Relaxed crystal structures

NaSc2ZrO2N2 (R-3m), no spin, relaxed in r2SCAN:
{"group": "R-3m", "cell": {"a": 3.184, "c": 32.013}, "sites": [["Na", "3a", 0, 0, 0], ["Zr", "3b", 0, 0, 0.5], ["Sc", "6c", 0, 0, 0.2496], ["N", "6c", 0, 0, 0.1248], ["O", "6c", 0, 0, 0.3829]]}

KZr2O2N (P-3m1), relaxed in PBEsol:
{"group": "P-3m1", "cell": {"a": 3.23, "c": 8.771}, "sites": [["K", "1a", 0, 0, 0], ["O", "2d", "1/3", "2/3", 0.2168], ["Zr", "2d", "2/3", "1/3", 0.3575], ["N", "1b", 0, 0, 0.5]]}

KZr2O2N (P63/mmc), no spin, relaxed in r2SCAN:
{"group": "P6_3/mmc", "cell": {"a": 3.279, "c": 17.755}, "sites": [["K", "2a", 0, 0, 0], ["O", "4f", "1/3", "2/3", 0.1087], ["Zr", "4f", "2/3", "1/3", 0.1737], ["N", "2b", 0, 0, 0.25]]}

RbZr2O2N (P63/mmc), relaxed in r2SCAN:
{"group": "P6_3/mmc", "cell": {"a": 3.273, "c": 18.249}, "sites": [["N", "2a", 0, 0, 0], ["Zr", "4f", "1/3", "2/3", 0.0686], ["O", "4f", "2/3", "1/3", 0.1359], ["Rb", "2b", 0, 0, 0.25]]}

Rb2Zr4O3N3 (P3m1), relaxed in r2SCAN:
{"group": "P3m1", "cell": {"a": 3.278, "c": 18.411}, "sites": [["Rb", "1a", 0, 0, 0], ["O", "1c", "2/3", "1/3", 0.112], ["Zr", "1b", "1/3", "2/3", 0.1789], ["N", "1a", 0, 0, 0.2471], ["Zr", "1c", "2/3", "1/3", 0.3152], ["O", "1b", "1/3", "2/3", 0.3804], ["Rb", "1a", 0, 0, 0.4971], ["N", "1b", "1/3", "2/3", 0.6179], ["Zr", "1c", "2/3", "1/3", 0.673], ["N", "1a", 0, 0, 0.7521], ["Zr", "1b", "1/3", "2/3", 0.8208], ["O", "1c", "2/3", "1/3", 0.8855]]}

RbZr2N3 (P63/mmc), no spin, relaxed in r2SCAN:
{"group": "P6_3/mmc", "cell": {"a": 3.309, "c": 18.761}, "sites": [["N", "2a", 0, 0, 0], ["Zr", "4f", "1/3", "2/3", 0.0761], ["N", "4f", "2/3", "1/3", 0.1275], ["Rb", "2b", 0, 0, 0.25]]}

Rb2Zr6O6N3 (P63/mcm), relaxed in r2SCAN:
{"group": "P6_3/mcm", "cell": {"a": 5.611, "c": 18.534}, "sites": [["N", "2b", 0, 0, 0], ["N", "4d", "1/3", "2/3", 0], ["Zr", "12k", 0.3244, 0, 0.07], ["O", "12k", 0.6618, 0, 0.1319], ["Rb", "4c", "1/3", "2/3", 0.25]]}

BiZr3N2 (P63/mmc), relaxed in r2SCAN:
{"group": "P6_3/mmc", "cell": {"a": 3.299, "c": 20.321}, "sites": [["Zr", "2a", 0, 0, 0], ["N", "4f", "2/3", "1/3", 0.0631], ["Zr", "4f", "1/3", "2/3", 0.1273], ["Bi", "2b", 0, 0, 0.25]]}

KZr2O3 (P63/mmc), relaxed in r2SCAN:
{"group": "P6_3/mmc", "cell": {"a": 3.287, "c": 17.357}, "sites": [["O", "2a", 0, 0, 0], ["Zr", "4f", "1/3", "2/3", 0.0704], ["O", "4f", "2/3", "1/3", 0.1395], ["K", "2b", 0, 0, 0.25]]}

KZr2O2N (P63mc), relaxed in r2SCAN:
{"group": "P6_3mc", "cell": {"a": 3.23, "c": 17.89}, "sites": [["K", "2b", "1/3", "2/3", 0], ["O", "2b", "2/3", "1/3", 0.1044], ["Zr", "2a", 0, 0, 0.1764], ["N", "2b", "2/3", "1/3", 0.2547], ["Zr", "2b", "1/3", "2/3", 0.3198], ["O", "2a", 0, 0, 0.3885]]}

KZr2O2N (P63mc), relaxed in PBEsol:
{"group": "P6_3mc", "cell": {"a": 3.207, "c": 17.748}, "sites": [["K", "2b", "1/3", "2/3", 0], ["O", "2b", "2/3", "1/3", 0.1045], ["Zr", "2a", 0, 0, 0.1767], ["N", "2b", "2/3", "1/3", 0.2534], ["Zr", "2b", "1/3", "2/3", 0.3201], ["O", "2a", 0, 0, 0.3891]]}

KZr2O2N (P-6m2), relaxed in r2SCAN:
{"group": "P-6m2", "cell": {"a": 3.23, "c": 17.874}, "sites": [["K", "1c", "1/3", "2/3", 0], ["O", "2i", "2/3", "1/3", 0.1078], ["Zr", "2g", 0, 0, 0.1788], ["N", "2i", "2/3", "1/3", 0.2572], ["Zr", "2h", "1/3", "2/3", 0.3219], ["O", "2g", 0, 0, 0.3919], ["K", "1f", "2/3", "1/3", 0.5]]}

KZr2O2N (R-3m), relaxed in r2SCAN:
{"group": "R-3m", "cell": {"a": 3.214, "c": 54.037}, "sites": [["Zr", "3a", 0, 0, 0], ["O", "6c", 0, 0, 0.3113], ["K", "6c", 0, 0, 0.3924], ["O", "6c", 0, 0, 0.0935], ["Zr", "6c", 0, 0, 0.216], ["N", "6c", 0, 0, 0.1428], ["Zr", "3b", 0, 0, 0.5]]}

KZr2O2N (R3m), relaxed in r2SCAN:
{"group": "R3m", "cell": {"a": 3.241, "c": 53.335}, "sites": [["K", "3a", 0, 0, 0.6667], ["O", "3a", 0, 0, 0.369], ["Zr", "3a", 0, 0, 0.0596], ["N", "3a", 0, 0, 0.4192], ["Zr", "3a", 0, 0, 0.7742], ["O", "3a", 0, 0, 0.1306], ["K", "3a", 0, 0, 0.5009], ["O", "3a", 0, 0, 0.203], ["Zr", "3a", 0, 0, 0.8932], ["N", "3a", 0, 0, 0.5835], ["Zr", "3a", 0, 0, 0.2737], ["O", "3a", 0, 0, 0.9635]]}
